Relaxed structures: R-3c Ti2O3(0001) on Fm-3m Cu(111)

1 cell of Ti2O3(0001) on 4 of Cu(111), with [11-20] along [10-1]; the film is strained by −0.8% and −0.8% in the plane and +1.2% along its normal. The learned potential PET-MAD placed the film on the substrate, for up to three pairs of terminations. DFT then relaxed up to 6 Å on each side of the interface, with the rest of the substrate held and the rest of the film rigid, and the same atoms of each slab alone.

The interface (24 Cu, 18 O and 12 Ti atoms), relaxed in r2SCAN+rVV10:
54
Lattice="5.0479 0 0 -2.5239 4.3716 0 0 0 38.4" pbc="T T F"
Cu 1.262 0.724 6.58
Cu 3.787 0.724 6.58
Cu 0.001 2.909 6.58
Cu 2.525 2.909 6.58
Cu 0 1.452 8.607
Cu 2.524 1.452 8.607
Cu -1.262 3.638 8.607
Cu 1.262 3.638 8.607
Cu 0.005 0.002 10.64
Cu 2.529 0.002 10.64
Cu -1.257 2.188 10.64
Cu 1.267 2.188 10.64
Cu 1.277 0.732 12.677
Cu 3.798 0.731 12.685
Cu 0.014 2.919 12.694
Cu 2.536 2.918 12.687
Cu 0.042 1.445 14.721
Cu 2.559 1.448 14.736
Cu 1.304 3.643 14.75
Cu -1.227 3.652 14.726
Cu -1.216 2.18 16.724
Cu 1.3 2.171 16.78
Cu -2.473 4.364 16.815
Cu 0.054 4.353 16.803
Ti -0.328 2.671 19.059
O 0.568 1.23 19.814
O 3.031 2.631 19.834
O 0.468 4.183 19.805
Ti 2.187 4.141 20.786
Ti 2.2 1.217 20.991
O 3.889 1.139 22.076
O 1.418 2.736 22.066
O -1.245 4.17 22.07
Ti -0.324 2.681 23.056
Ti 2.198 4.139 23.374
O 0.468 1.304 24.372
O 3.133 2.682 24.368
O 0.471 4.061 24.373
Ti 2.199 1.226 25.378
Ti -0.326 2.682 25.685
O 3.787 1.228 26.696
O 1.405 2.604 26.69
O -1.12 4.218 26.691
Ti 2.199 4.138 27.726
Ti 2.196 1.223 27.989
O 0.468 1.194 29.027
O 3.038 2.739 29.022
O 0.565 4.108 29.018
Ti -0.324 2.686 30.132
Ti 2.197 4.132 30.263
O 3.927 1.268 31.317
O 1.294 2.693 31.329
O -1.152 4.077 31.325
Ti 2.201 1.222 31.846

The strained slab of R-3c Ti2O3(0001) alone (18 O and 12 Ti atoms), relaxed in r2SCAN+rVV10:
30
Lattice="5.0479 0 0 -2.5239 4.3716 0 0 0 25.92" pbc="T T F"
Ti -0.315 2.67 6.65
O 0.592 1.175 7.185
O 2.982 2.636 7.17
O 0.516 4.214 7.162
Ti 2.188 4.133 8.225
Ti 2.223 1.225 8.403
O 3.902 1.155 9.503
O 1.429 2.738 9.501
O -1.233 4.161 9.482
Ti -0.313 2.691 10.484
Ti 2.208 4.15 10.81
O 0.479 1.312 11.8
O 3.143 2.69 11.796
O 0.481 4.069 11.801
Ti 2.209 1.234 12.806
Ti -0.315 2.69 13.113
O 3.798 1.236 14.124
O 1.416 2.612 14.118
O -1.11 4.226 14.119
Ti 2.209 4.146 15.154
Ti 2.207 1.231 15.417
O 0.575 4.116 16.446
O 0.478 1.202 16.455
O 3.049 2.747 16.45
Ti -0.313 2.694 17.56
Ti 2.207 4.14 17.691
O 3.937 1.276 18.745
O 1.305 2.701 18.757
O -1.141 4.085 18.753
Ti 2.212 1.23 19.274
